Relaxed point defects in TbS2 (P21/c)

Each is one defect in a periodic cell, named by the atoms that it adds and removes. Nearby atoms may have rearranged, and its site needn't be the most stable one. Unless it was free, the lattice is the bulk crystal's, which may come from another functional.

One Tb vacancy (S32Tb15, charge -3), loosely relaxed in r2SCAN:
47
Lattice="0.0034 7.8381 -7.8629 -0.0034 7.8381 7.8629 7.9098 7.8381 0.0242" pbc="T T T"
S 2.961 10.856 -6.988
S 7.849 16.292 -6.957
Tb 5.759 14.528 -6.83
Tb 2.151 12.455 -4.969
S 4.968 12.667 -4.911
S 0.015 10.37 -4.797
S 7.875 14.333 -4.763
S 7.827 13.046 -3.058
S 7.861 17.002 -3.068
S 2.919 6.86 -2.895
Tb 5.72 10.907 -2.917
S 2.923 14.77 -2.916
Tb 5.763 14.857 -2.889
S 2.922 10.928 -2.845
Tb 2.176 8.947 -1.145
Tb 2.236 5.02 -1.022
S 4.985 8.882 -0.998
S 5.036 12.797 -0.982
Tb 2.205 12.884 -1.01
S 5.01 16.706 -0.962
S 0.029 3.266 -0.863
S 0.035 7.181 -0.864
S 0.011 11.122 -0.882
Tb 2.193 16.782 -0.881
S -0.001 8.463 0.85
S 7.881 12.38 0.889
S 2.904 14.61 0.946
S 7.875 20.245 0.899
S 2.927 6.794 1.008
S 2.927 10.721 1.003
Tb 5.695 14.593 1.043
Tb 5.771 10.604 1.051
Tb 5.736 18.452 1.065
Tb 2.186 8.676 2.915
S 4.987 8.747 2.949
Tb 2.212 12.74 2.927
S 5.012 12.703 2.941
S 5.021 16.622 2.936
S 0.055 6.493 3.045
S 0.06 10.446 3.053
S 7.886 13.089 4.811
S 7.904 17.013 4.812
S 2.942 10.816 4.918
Tb 5.792 10.927 4.946
Tb 5.702 14.868 4.924
S 5.049 12.798 6.863
S 7.879 15.078 6.998

One Tb vacancy (S32Tb15, charge -2, atomic moments summing to 0.7 μB), loosely relaxed in r2SCAN:
47
Lattice="0.0034 7.8381 -7.8629 -0.0034 7.8381 7.8629 7.9098 7.8381 0.0242" pbc="T T T"
S 2.965 10.857 -6.985
S 7.839 16.257 -6.939
Tb 2.206 12.49 -4.979
S 4.988 12.674 -4.91
S 0.054 10.392 -4.761
S 7.877 14.334 -4.734
S 7.833 13.038 -3.057
S 7.899 17.038 -3.085
S 2.912 6.861 -2.903
Tb 5.71 10.89 -2.918
S 2.913 14.764 -2.922
Tb 5.718 14.82 -2.881
S 2.928 10.929 -2.846
Tb 2.206 8.939 -1.13
Tb 2.227 5.023 -1.018
S 4.99 8.872 -0.995
S 5.043 12.791 -0.98
Tb 2.229 12.881 -1.004
S 5.015 16.7 -0.975
S 0.03 3.248 -0.852
S 0.035 7.181 -0.887
S 0.016 11.135 -0.895
Tb 2.208 16.778 -0.873
S 0.001 8.464 0.83
S 7.881 12.378 0.898
S 7.858 20.253 0.893
Tb 5.724 6.694 1.022
S 2.923 6.809 1.009
Tb 5.75 10.614 1.029
S 2.924 10.724 1.002
S 2.912 14.612 0.953
Tb 5.696 14.595 1.046
Tb 5.73 18.444 1.069
Tb 2.192 8.689 2.92
Tb 2.237 12.748 2.923
S 5.021 12.69 2.947
S 5.019 16.622 2.934
S 0.053 6.494 3.043
S 4.998 8.759 2.96
S 0.052 10.439 3.046
S 7.886 13.075 4.786
S 7.899 17.018 4.812
S 2.918 10.814 4.922
Tb 5.681 14.865 4.911
Tb 5.715 10.918 4.968
S 5.039 12.8 6.854
S 7.882 15.09 6.996

One S vacancy (S31Tb16, charge +2), loosely relaxed in r2SCAN:
47
Lattice="0.0034 7.8381 -7.8629 -0.0034 7.8381 7.8629 7.9098 7.8381 0.0242" pbc="T T T"
S 2.905 10.684 -6.87
Tb 2.257 12.599 -4.968
S 5.03 12.678 -4.928
S 0.057 6.525 -4.842
Tb 2.24 8.753 -4.839
S 0.027 10.53 -4.749
S 7.865 13.172 -3.078
S 2.973 14.719 -2.971
S 7.903 17.018 -3.035
S 2.87 6.922 -2.895
S 2.955 10.821 -2.905
Tb 5.774 10.928 -2.877
Tb 5.737 14.874 -2.914
Tb 2.25 16.734 -1.092
Tb 2.143 4.996 -1.002
Tb 2.185 8.934 -0.983
Tb 2.254 12.813 -0.973
S 5.031 12.805 -0.954
S 5.009 16.71 -0.992
S 0.021 7.188 -0.871
S 5.096 8.841 -0.894
S 0.024 11.125 -0.851
S 0.014 3.113 -0.702
S 0.001 4.531 0.9
S 7.888 16.27 0.892
S 7.879 20.245 0.889
Tb 5.655 6.662 0.987
S 2.909 6.784 0.985
S 2.892 10.752 1
Tb 5.675 14.615 1.017
S 2.756 14.762 0.976
Tb 5.749 18.471 1.044
Tb 5.648 10.748 1.072
Tb 2.205 8.681 2.908
S 5.058 8.766 2.881
Tb 2.161 12.601 2.921
S 4.978 12.747 2.967
S 5.002 16.627 2.968
S 0.051 6.566 3.078
S 0.04 10.458 3.09
S 7.906 16.992 4.795
S 0.012 5.434 4.881
S 2.908 10.808 4.91
Tb 5.592 14.854 4.942
Tb 5.698 10.89 4.988
S 0.05 6.82 6.532
S 4.954 12.748 6.875

One interstitial Tb atom (S32Tb17, charge +3), loosely relaxed in r2SCAN:
49
Lattice="0.0034 7.8381 -7.8629 -0.0034 7.8381 7.8629 7.9098 7.8381 0.0242" pbc="T T T"
S 0.079 8.153 -7.1
S 2.998 10.771 -6.882
S 5.056 12.694 -4.946
S 0.054 6.561 -4.818
Tb 2.236 8.599 -4.797
Tb 2.312 12.789 -4.829
S 0.094 10.496 -4.404
S 0.015 5.24 -3.147
Tb 5.712 10.884 -2.979
S 3.027 14.755 -3.016
Tb 5.797 14.835 -2.955
S 2.897 6.883 -2.902
S 2.942 10.852 -2.914
S 0.05 8.997 -2.833
S 0.076 3.035 -1.439
Tb 2.298 16.644 -1.218
Tb 2.113 5.071 -1.069
S 5.039 8.889 -0.978
Tb 2.217 8.964 -1.018
S 5.059 12.812 -1.008
Tb 2.241 12.876 -1.011
S 5.028 16.713 -0.994
S 0.029 7.23 -0.933
S 0.026 11.23 -0.891
S 7.908 16.351 0.801
S 7.878 20.327 0.884
Tb 0.524 2.769 0.992
Tb 5.689 6.718 0.986
S 2.924 6.85 0.975
S 2.763 10.805 0.96
Tb 5.322 10.861 0.964
S 2.928 14.654 0.998
Tb 5.662 14.693 1.003
Tb 5.837 18.503 0.997
S 7.862 13.003 1.252
Tb 2.364 8.774 2.842
S 5.124 8.852 2.866
Tb 2.174 12.653 2.923
S 0.029 10.363 3.015
S 4.99 12.75 2.977
S 4.986 16.645 2.958
S 0.023 6.884 3.189
S 0.06 8.883 4.55
S 0.041 5.437 4.773
S 2.947 10.795 4.852
Tb 5.7 10.883 4.994
Tb 5.601 14.797 4.987
S 0.118 7.026 6.773
S 4.945 12.768 6.867

One interstitial S atom (S33Tb16, charge +2), loosely relaxed in r2SCAN:
49
Lattice="0.0034 7.8381 -7.8629 -0.0034 7.8381 7.8629 7.9098 7.8381 0.0242" pbc="T T T"
S 7.838 16.312 -7.031
S 3.266 10.487 -6.081
Tb 1.978 8.546 -4.865
S 5.005 12.807 -4.872
Tb 2.18 12.754 -4.788
S 7.908 14.366 -4.802
S 7.901 18.264 -4.696
S 7.863 13.101 -3.117
S 2.93 6.953 -3
Tb 5.552 10.966 -2.957
S 2.942 14.74 -2.961
S 7.823 17.008 -2.984
Tb 5.75 14.891 -2.892
S 2.832 10.901 -2.84
S 7.84 10.677 -1.502
Tb 2.066 5.271 -1.21
S 4.932 8.855 -0.996
Tb 2.137 9.017 -0.986
Tb 2.245 12.86 -0.97
S 0.038 11.185 -0.893
S 5.109 12.814 -0.909
S 4.93 16.785 -0.933
S 7.86 15.057 -0.762
S 1.953 3.16 0.319
S 0.024 12.448 0.845
S 0.352 4.338 0.89
S 7.875 16.369 0.915
Tb 5.665 6.742 1.018
S 2.865 6.835 0.964
Tb 5.777 10.6 0.968
S 2.949 10.76 0.972
S 2.87 14.705 0.98
Tb 5.903 18.52 1.002
Tb 5.611 14.707 1.061
Tb 2.254 8.743 2.842
S 5.014 8.792 2.921
Tb 2.21 12.607 2.87
S 5.047 12.723 2.886
S 0.051 10.519 2.984
S 5.002 16.713 3.018
S 7.878 14.545 3.156
S 2.909 10.808 4.824
S 7.877 13.167 4.813
S 7.846 17.108 4.778
Tb 5.667 10.954 4.94
Tb 5.678 14.817 5.012
Tb 2.135 8.779 6.678
S 4.898 12.758 6.909
S 7.869 15.003 6.979

One interstitial S atom (S33Tb16, charge +4), loosely relaxed in r2SCAN:
49
Lattice="0.0034 7.8381 -7.8629 -0.0034 7.8381 7.8629 7.9098 7.8381 0.0242" pbc="T T T"
S 7.876 16.235 -7.087
S 2.571 10.787 -6.808
S 7.632 18.065 -5.031
S 5.173 12.686 -4.908
S 0.086 6.563 -4.786
Tb 2.135 8.57 -4.808
Tb 2.592 13.069 -4.606
S 0.041 5.275 -3.102
S 2.797 10.824 -2.977
Tb 5.582 10.842 -2.951
S 2.957 6.865 -2.915
Tb 5.756 14.783 -2.879
S 2.994 14.896 -2.808
S 7.877 16.595 -2.486
S 0.014 2.819 -1.472
Tb 2.224 4.988 -1.175
S 5.018 8.797 -1.033
S 5.05 12.799 -0.984
Tb 2.179 16.708 -0.987
Tb 2.333 8.97 -0.937
Tb 2.188 12.881 -0.932
S 7.908 15.254 -0.861
S 0.069 11.136 -0.826
S 4.949 16.776 -0.819
S 7.682 12.506 0.487
Tb 5.631 10.599 0.892
S 0.03 12.436 0.864
S 7.882 16.377 0.928
Tb 5.742 6.711 1.008
S 2.901 6.807 1.002
S 2.927 10.752 1.005
S 2.886 14.677 1.039
Tb 5.613 14.636 1.149
Tb 5.898 18.498 1.062
S 0.863 3.796 1.907
Tb 2.292 8.809 2.91
Tb 2.238 12.623 2.918
S 5.111 8.771 2.983
S 5.051 12.673 2.973
S 4.949 16.67 2.968
S 0.074 10.471 3.058
S 0.057 6.655 3.159
S 0.067 5.209 4.732
S 0.013 9.218 4.805
S 2.972 10.798 4.918
Tb 5.738 10.891 5.047
Tb 5.735 14.742 4.955
S 0.033 7.122 6.924
S 4.99 12.721 6.942

One interstitial S atom (S33Tb16, charge -2), loosely relaxed in r2SCAN:
49
Lattice="0.0034 7.8381 -7.8629 -0.0034 7.8381 7.8629 7.9098 7.8381 0.0242" pbc="T T T"
S 0.079 8.459 -6.974
S 2.846 11.131 -7.017
Tb 5.777 14.552 -6.821
Tb 2.295 8.495 -4.996
S 0.17 10.429 -4.855
Tb 2.189 12.632 -4.934
S 4.993 12.712 -4.901
S 7.905 14.338 -4.741
S 0.081 9.213 -3.111
S 7.845 13.077 -3.006
S 2.939 6.91 -2.888
S 2.926 10.881 -2.879
S 2.922 14.755 -2.928
Tb 5.725 14.88 -2.934
Tb 5.751 10.951 -2.848
S 5.103 16.975 -1.488
Tb 2.138 5.122 -1.012
Tb 2.156 8.959 -1.028
Tb 2.133 12.833 -0.976
S 4.961 12.82 -0.959
S 5.023 8.87 -0.899
S 0.018 11.075 -0.871
S 7.906 11.143 -0.823
S 7.877 15.086 -0.848
S 7.833 12.43 0.885
S 7.765 16.284 0.903
S 3.956 16.376 0.856
Tb 5.538 18.46 0.919
S 7.818 20.135 0.897
S 2.902 6.872 0.988
S 2.887 10.618 1.01
Tb 5.74 10.635 1.046
Tb 5.63 14.426 1.141
S 2.726 14.076 1.232
Tb 2.178 8.659 2.915
S 5.034 8.761 2.886
Tb 1.992 12.402 2.961
S 4.973 12.607 2.965
S 0.011 6.557 3.056
S 0.009 10.356 3.108
S 5.072 16.749 3.351
S 0.005 5.275 4.791
S 0.035 9.163 4.878
S 2.943 10.89 4.915
Tb 5.901 11.012 4.867
Tb 5.79 14.903 5.073
Tb 2.286 9.078 6.778
S 5.025 12.861 6.855
S 0.108 7.205 7.038

One interstitial S atom (S33Tb16, charge +3, atomic moments summing to 0.7 μB), loosely relaxed in r2SCAN:
49
Lattice="0.0034 7.8381 -7.8629 -0.0034 7.8381 7.8629 7.9098 7.8381 0.0242" pbc="T T T"
S 7.882 16.286 -7.039
S 2.924 10.751 -6.912
Tb 2.175 8.635 -4.868
S 5.188 12.699 -4.904
S 7.602 18.084 -4.922
S 0.094 6.584 -4.782
Tb 2.592 13.008 -4.662
S 0.047 5.288 -3.1
S 2.805 10.81 -2.981
S 2.951 6.868 -2.927
Tb 5.594 10.852 -2.947
Tb 5.731 14.772 -2.898
S 2.965 14.867 -2.832
S 7.882 16.596 -2.492
S 0.017 2.862 -1.435
Tb 2.252 4.942 -1.128
S 5.023 8.805 -1.025
Tb 2.332 8.947 -0.957
S 5.005 12.786 -1.006
Tb 2.167 12.887 -0.961
Tb 2.233 16.742 -0.955
S 0.003 7.403 -0.891
S 4.996 16.701 -0.898
S 0.052 11.126 -0.825
S 7.618 12.547 0.521
Tb 5.618 10.588 0.918
S 0.004 12.421 0.861
S 7.868 16.37 0.92
Tb 5.76 6.723 1.011
S 2.9 6.8 0.987
S 2.909 10.748 0.995
S 2.886 14.657 1.036
Tb 5.807 18.479 1.035
Tb 5.62 14.618 1.129
S 0.713 3.821 1.969
Tb 2.256 8.79 2.914
Tb 2.226 12.619 2.929
S 5.035 8.73 2.957
S 5.048 12.665 2.965
S 4.982 16.63 2.982
S 0.053 10.475 3.068
S 0.065 6.683 3.19
S 0.068 5.245 4.766
S 0.019 9.248 4.835
S 2.972 10.79 4.911
Tb 5.728 10.884 5.048
Tb 5.731 14.745 4.965
S 5.023 12.759 6.904
S 0.046 7.177 6.963

Tb in place of one S atom (S31Tb17, charge +1), loosely relaxed in r2SCAN:
48
Lattice="0.0034 7.8381 -7.8629 -0.0034 7.8381 7.8629 7.9098 7.8381 0.0242" pbc="T T T"
Tb 5.565 14.287 -6.902
S 2.918 10.616 -6.839
S 7.886 14.807 -5.298
Tb 2.238 12.551 -4.887
S 5.06 12.618 -4.876
Tb 2.453 8.682 -4.753
S 0.265 10.325 -4.596
Tb 5.978 14.838 -3.059
S 3.02 14.728 -3.046
S 0.109 9.056 -2.923
S 0.009 5.164 -2.788
S 2.972 6.9 -2.811
S 3.012 10.809 -2.811
Tb 5.878 10.949 -2.797
Tb 2.414 16.726 -1.158
Tb 2.047 12.985 -1.053
Tb 2.111 4.917 -0.982
S 4.944 12.892 -0.998
S 5.136 16.684 -1.044
Tb 2.138 8.887 -0.948
S 7.872 18.963 -0.862
S 0.134 2.929 -0.827
S 0.025 6.982 -0.801
S 5.105 8.915 -0.749
S 7.78 20.347 0.795
S 0.006 8.464 0.893
S 2.85 6.728 1.031
S 2.48 10.807 1.037
Tb 4.962 11.127 1.001
S 7.775 11.952 0.962
Tb 5.729 14.647 1.043
S 2.901 14.747 0.996
Tb 5.802 18.412 1.043
Tb 7.416 9.073 1.082
S 5.114 8.937 2.764
Tb 2.109 8.677 2.918
S 0.019 6.446 3.007
Tb 1.885 12.755 3.02
S 4.897 12.828 3.023
S 5.14 16.601 3.027
S 0.007 10.494 3.135
S 7.866 12.98 4.731
S 0.056 9.08 4.843
S 2.948 10.812 4.851
Tb 5.776 10.89 4.926
Tb 5.875 14.847 5.027
S 4.94 12.694 6.826
S 0.099 7.326 6.96

Tb in place of one S atom (S31Tb17, charge +3), relaxed in r2SCAN:
48
Lattice="0.0034 7.8381 -7.8629 -0.0034 7.8381 7.8629 7.9098 7.8381 0.0242" pbc="T T T"
S 2.732 10.529 -6.893
Tb 5.614 14.326 -6.881
S 0.067 6.573 -4.912
Tb 2.185 12.516 -4.923
S 4.981 12.59 -4.94
Tb 2.499 8.645 -4.715
S 0.284 10.258 -4.596
S 7.889 13.202 -3.141
S 2.951 14.712 -3.061
Tb 5.739 14.867 -2.959
S 0.084 9.005 -2.929
Tb 5.747 10.907 -2.916
S 3.048 6.876 -2.794
S 2.977 10.793 -2.832
Tb 2.434 16.692 -1.239
S 4.921 12.902 -1.055
S 0.01 3.262 -1.013
Tb 2.221 4.975 -1.007
Tb 2.179 8.883 -0.975
Tb 2.038 12.944 -1.039
S 5.108 16.679 -1.027
S 7.884 18.92 -0.864
S 0.037 7.094 -0.816
S 5.167 8.935 -0.796
S 7.794 20.219 0.836
Tb 7.628 9.287 0.916
Tb 5.011 11.079 0.937
S 7.696 12.151 0.881
S 7.905 16.256 0.897
S 2.879 6.722 1.002
S 2.534 10.748 1.002
S 2.879 14.692 1.038
Tb 5.743 18.413 1.015
Tb 5.722 14.604 1.061
S 5.268 8.862 2.683
Tb 2.124 8.634 2.868
Tb 2.141 12.624 2.941
S 0.025 6.469 3.041
S 4.967 12.764 3.003
S 5.148 16.595 3.017
S 0.032 10.43 3.077
S 0.042 9.176 4.8
S 2.987 10.786 4.832
S 7.894 12.979 4.753
Tb 5.816 10.891 4.923
Tb 5.918 14.858 5.057
S 4.98 12.674 6.861
S 0.096 7.282 7.156

Tb in place of one S atom (S31Tb17, charge +5), loosely relaxed in r2SCAN:
48
Lattice="0.0034 7.8381 -7.8629 -0.0034 7.8381 7.8629 7.9098 7.8381 0.0242" pbc="T T T"
S 3.059 10.885 -6.998
Tb 0.968 7.959 -5.073
Tb 3.518 9.395 -4.89
S 5.019 12.492 -4.926
Tb 2.258 12.72 -4.948
S 0.177 10.503 -4.743
S 7.662 13.733 -4.741
S 2.934 7.146 -3.177
S 0.066 9.231 -2.975
S 3.071 14.744 -2.908
S 3.045 10.974 -2.822
Tb 5.823 14.745 -2.831
S 0.06 4.74 -2.703
Tb 5.839 10.898 -2.663
Tb 2.354 5.142 -1.005
S 5.026 8.849 -0.973
Tb 2.28 9.052 -1.013
S 0.164 11.274 -0.976
Tb 2.373 12.949 -0.995
S 5.178 16.738 -1.007
Tb 2.471 16.825 -0.994
S 0.178 7.26 -0.883
S 0.16 3.408 -0.848
S 5.084 12.813 -0.832
S 7.777 8.671 0.598
S 0.107 12.573 0.699
S 0.112 8.543 0.776
Tb 5.932 18.667 0.772
S 0.076 4.629 0.873
S 2.977 6.853 1.008
Tb 5.945 14.609 1.017
Tb 5.677 6.728 1.055
Tb 5.711 10.699 1.081
S 2.92 10.751 1.097
S 3.034 14.96 1.169
S 5.124 12.781 2.947
S 0.153 6.582 3.033
Tb 2.387 8.65 2.965
S 5.167 8.735 2.981
Tb 2.411 12.62 2.95
S 5.971 16.938 2.969
S 0.1 5.323 4.753
S 2.954 10.803 4.859
Tb 5.79 10.92 4.893
Tb 5.801 14.789 4.928
S 0.123 8.789 5.225
S 0.09 7.386 6.758
S 5.083 12.871 6.779

Tb in place of one S atom (S31Tb17, charge +2, atomic moments summing to 0.7 μB), loosely relaxed in r2SCAN:
48
Lattice="0.0034 7.8381 -7.8629 -0.0034 7.8381 7.8629 7.9098 7.8381 0.0242" pbc="T T T"
S 2.874 10.6 -6.856
Tb 5.581 14.297 -6.885
S 0.008 6.905 -5.228
Tb 2.219 12.545 -4.886
S 5.03 12.62 -4.886
Tb 2.459 8.677 -4.739
S 0.267 10.309 -4.584
S 2.998 14.733 -3.05
Tb 5.88 14.836 -3.002
S 0.092 9.056 -2.917
Tb 5.805 10.921 -2.852
S 0.006 5.183 -2.826
S 2.994 6.893 -2.806
S 2.994 10.799 -2.804
Tb 2.41 16.725 -1.175
Tb 2.174 4.938 -0.983
S 4.937 12.883 -1.011
Tb 2.041 12.982 -1.046
S 5.122 16.687 -1.037
S 0.086 3.04 -0.891
Tb 2.144 8.879 -0.949
S 0.023 6.989 -0.799
S 7.873 18.965 -0.849
S 5.118 8.926 -0.746
S 7.79 20.327 0.82
S 0.002 8.44 0.879
S 7.745 11.984 0.938
S 2.862 6.726 1.03
S 2.506 10.796 1.027
Tb 4.982 11.112 0.995
S 2.899 14.741 1.003
Tb 5.788 18.416 1.038
Tb 7.473 9.101 1.082
Tb 5.72 14.637 1.056
S 5.144 8.908 2.753
Tb 2.102 8.672 2.905
S 0.019 6.459 3.019
Tb 1.967 12.726 2.991
S 4.909 12.812 3.014
S 5.135 16.603 3.026
S 0.01 10.489 3.114
S 7.876 12.989 4.741
S 0.048 9.13 4.821
S 2.962 10.808 4.848
Tb 5.792 10.901 4.925
Tb 5.89 14.848 5.035
S 4.958 12.695 6.843
S 0.095 7.335 7.013

S in place of one Tb atom (S33Tb15, charge +1), relaxed in r2SCAN:
48
Lattice="0.0034 7.8381 -7.8629 -0.0034 7.8381 7.8629 7.9098 7.8381 0.0242" pbc="T T T"
S 2.928 10.833 -6.98
S 7.884 16.321 -6.907
Tb 2.175 12.483 -4.962
S 2.948 8.213 -4.941
S 4.983 12.685 -4.903
S 0.026 6.527 -4.778
S 0.005 10.344 -4.802
S 3.027 7.029 -3.217
S 7.85 17.021 -3.056
S 7.888 13.083 -3.041
S 2.893 14.774 -2.896
Tb 5.743 14.897 -2.888
S 2.923 10.917 -2.848
Tb 5.71 11.032 -2.799
Tb 2.114 12.855 -1.109
S 4.948 8.859 -0.984
Tb 2.128 9.05 -1.036
S 4.97 16.716 -0.966
Tb 2.119 4.973 -0.899
S 0.067 7.186 -0.871
S 4.931 12.874 -0.895
S 7.878 18.964 -0.89
S 7.865 11.104 -0.827
S 7.852 12.348 0.909
S 7.896 16.327 0.871
Tb 5.678 18.597 0.905
S 7.871 20.284 0.874
S 2.894 6.798 0.99
S 2.865 10.734 0.99
Tb 5.903 14.467 1.035
Tb 5.728 6.751 1.059
Tb 5.715 10.593 1.087
S 3.039 14.816 1.227
Tb 2.125 8.624 2.914
Tb 2.059 12.486 2.91
S 4.947 12.696 2.944
S 5.006 16.629 2.935
S 4.934 8.76 2.963
S 0.044 6.491 3.065
S 7.796 18.21 3.071
S 7.895 13.01 4.79
S 7.798 16.993 4.847
S 2.842 10.836 4.92
Tb 5.728 10.909 4.897
Tb 5.89 14.826 5.047
S 4.935 12.894 6.784
Tb 2.131 9.021 6.867
S 0.025 7.249 7.025

S in place of one Tb atom (S33Tb15, charge +3), relaxed in r2SCAN:
48
Lattice="0.0034 7.8381 -7.8629 -0.0034 7.8381 7.8629 7.9098 7.8381 0.0242" pbc="T T T"
S 2.924 10.832 -6.966
S 7.895 16.166 -6.89
S 2.965 8.23 -4.959
Tb 2.257 12.539 -4.962
S 5.01 12.688 -4.902
S 0.012 6.512 -4.73
S 0.051 10.448 -4.739
S 3.005 7.042 -3.238
S 7.87 13.03 -3.059
S 7.896 17.167 -3.047
S 2.939 10.903 -2.858
S 2.881 14.757 -2.901
Tb 5.67 14.852 -2.886
Tb 5.7 11.001 -2.793
Tb 2.163 12.809 -1.122
S 4.971 8.852 -0.973
Tb 2.198 9.025 -1.019
S 4.982 16.706 -0.97
Tb 2.113 4.952 -0.904
S 0.07 7.21 -0.936
S 4.943 12.861 -0.894
S 7.879 18.933 -0.894
S 7.854 11.065 -0.767
S 7.904 16.297 0.83
S 7.853 20.321 0.846
S 7.857 12.394 0.928
Tb 5.668 18.598 0.917
S 2.872 6.803 0.985
Tb 5.644 6.755 1.048
S 2.862 10.747 0.988
Tb 5.885 14.487 1.028
Tb 5.673 10.634 1.081
S 3.031 14.817 1.227
Tb 2.155 8.636 2.919
Tb 2.102 12.498 2.917
S 5.011 16.631 2.922
S 4.961 8.777 2.971
S 4.946 12.703 2.952
S 0.039 6.48 3.064
S 7.807 18.173 3.052
S 7.886 13.001 4.777
S 2.81 10.825 4.926
Tb 5.598 10.907 4.925
S 7.796 17.005 4.857
Tb 5.851 14.83 5.023
S 4.92 12.893 6.779
Tb 2.182 9.012 6.868
S 0.035 7.285 7.011

S in place of one Tb atom (S33Tb15, charge -1), loosely relaxed in r2SCAN:
48
Lattice="0.0034 7.8381 -7.8629 -0.0034 7.8381 7.8629 7.9098 7.8381 0.0242" pbc="T T T"
S 2.932 10.848 -6.969
S 7.849 16.315 -6.923
Tb 2.17 12.543 -4.971
S 4.987 12.69 -4.928
S 0.012 6.503 -4.801
S 0.018 10.366 -4.829
S 2.859 8.433 -4.105
S 3.089 6.667 -3.08
S 7.871 13.059 -3.071
S 7.867 17.012 -3.095
Tb 5.747 11.005 -2.855
S 2.903 14.811 -2.947
Tb 5.766 14.872 -2.911
S 2.948 11.145 -2.81
Tb 2.17 9.079 -1.206
S 4.946 8.868 -1.023
S 5.032 12.839 -0.996
Tb 2.165 12.981 -1.026
S 4.991 16.728 -0.988
Tb 2.124 4.987 -0.939
S 0.044 7.249 -0.882
Tb 2.193 16.778 -0.903
S 7.898 18.975 -0.886
S 7.899 11.085 -0.838
S 2.88 10.69 0.944
S 7.852 12.386 0.87
S 2.929 14.623 0.933
S 7.814 16.318 0.891
Tb 5.68 18.558 0.937
S 7.85 20.243 0.877
S 2.889 6.817 0.988
Tb 5.743 10.592 1.048
Tb 5.681 14.494 0.981
Tb 5.729 6.724 1.055
Tb 2.147 12.591 2.805
Tb 2.134 8.668 2.9
S 4.957 8.757 2.937
S 4.987 12.64 2.875
S 7.897 14.347 3.054
S 4.855 16.626 3.127
S 7.811 18.207 3.07
S 7.892 13.034 4.771
S 7.831 16.986 4.837
S 2.868 10.833 4.899
Tb 5.745 10.91 4.891
Tb 5.898 14.82 5.05
S 4.982 12.822 6.826
S 7.89 15.082 7.033

S in place of one Tb atom (S33Tb15, charge -3), relaxed in r2SCAN:
48
Lattice="0.0034 7.8381 -7.8629 -0.0034 7.8381 7.8629 7.9098 7.8381 0.0242" pbc="T T T"
S 3.381 11.22 -7.325
S 7.691 16.198 -6.924
Tb 5.663 14.474 -6.789
S 2.37 9.912 -6.121
Tb 2.118 12.348 -4.995
S 4.947 12.605 -4.85
S 7.831 14.312 -4.731
S 7.705 18.225 -4.633
S 2.878 6.942 -2.96
S 7.8 13.04 -3.026
S 7.747 16.964 -2.99
S 2.894 10.921 -2.789
Tb 5.701 10.871 -2.848
S 2.909 14.77 -2.837
Tb 5.709 14.834 -2.835
Tb 2.118 5.162 -1.132
Tb 2.155 8.95 -1.112
S 4.947 8.877 -0.975
Tb 2.201 12.872 -0.99
S 5.044 12.75 -0.925
S 4.989 16.654 -0.859
S 0.075 3.22 -0.793
S 0.004 7.165 -0.844
Tb 2.17 16.782 -0.788
S 7.892 18.956 -0.82
S 0.01 8.406 0.888
S 7.904 12.336 0.943
S 7.867 20.285 0.931
S 2.875 6.81 1.006
S 2.893 10.691 1.039
S 2.892 14.533 0.986
Tb 5.731 10.562 1.1
Tb 5.675 14.551 1.098
Tb 5.953 18.353 1.158
Tb 2.19 12.714 2.928
Tb 2.168 8.634 2.969
S 4.923 8.694 2.993
S 4.99 12.682 2.987
S 5.131 16.57 2.98
S 0.075 6.454 3.087
S 0.075 10.433 3.125
S 2.894 10.81 4.929
S 7.888 13.093 4.855
S 7.9 16.98 4.877
Tb 5.688 10.903 5.033
Tb 5.701 14.848 4.962
S 4.992 12.89 6.813
S 7.825 15.066 7.009

S in place of one Tb atom (S33Tb15, charge -5), loosely relaxed in r2SCAN:
48
Lattice="0.0034 7.8381 -7.8629 -0.0034 7.8381 7.8629 7.9098 7.8381 0.0242" pbc="T T T"
S 3.306 11.31 -7.434
S 7.627 16.198 -6.928
S 2.256 9.311 -5.496
Tb 2.114 11.785 -5.11
S 4.898 12.595 -4.871
S 7.813 14.297 -4.759
S 7.553 18.266 -4.621
S 2.925 6.959 -2.992
S 7.791 13.04 -3.045
S 7.684 16.976 -3.016
Tb 5.753 10.894 -2.869
S 2.93 14.863 -2.757
Tb 5.688 14.857 -2.842
S 2.956 10.922 -2.688
Tb 2.2 5.161 -1.185
Tb 2.195 8.9 -1.1
Tb 2.199 12.914 -1.051
S 4.991 8.901 -1.017
S 0.008 7.164 -0.871
S 5.071 12.752 -0.945
S 0.068 3.191 -0.823
S 4.996 16.664 -0.829
S 7.874 18.978 -0.84
Tb 2.237 16.799 -0.196
S 0.023 8.445 0.843
S 2.894 6.891 0.891
S 7.898 12.309 0.908
S 7.84 20.29 0.897
Tb 5.627 6.635 1.013
S 2.893 10.689 1.03
S 2.962 14.405 0.989
Tb 5.713 10.571 1.077
Tb 5.767 14.543 1.083
Tb 5.846 18.4 1.131
Tb 2.195 12.694 2.934
S 5.237 16.543 2.92
S 0.179 6.427 3.047
Tb 2.175 8.597 2.988
S 4.901 8.66 2.957
S 5.018 12.707 2.964
S 0.07 10.443 3.052
S 0.059 5.264 4.799
S 0.014 9.187 4.791
S 2.897 10.852 4.881
Tb 5.848 14.885 4.897
Tb 5.639 10.962 5.048
S 5.09 13.031 6.676
S 7.862 15.128 6.993
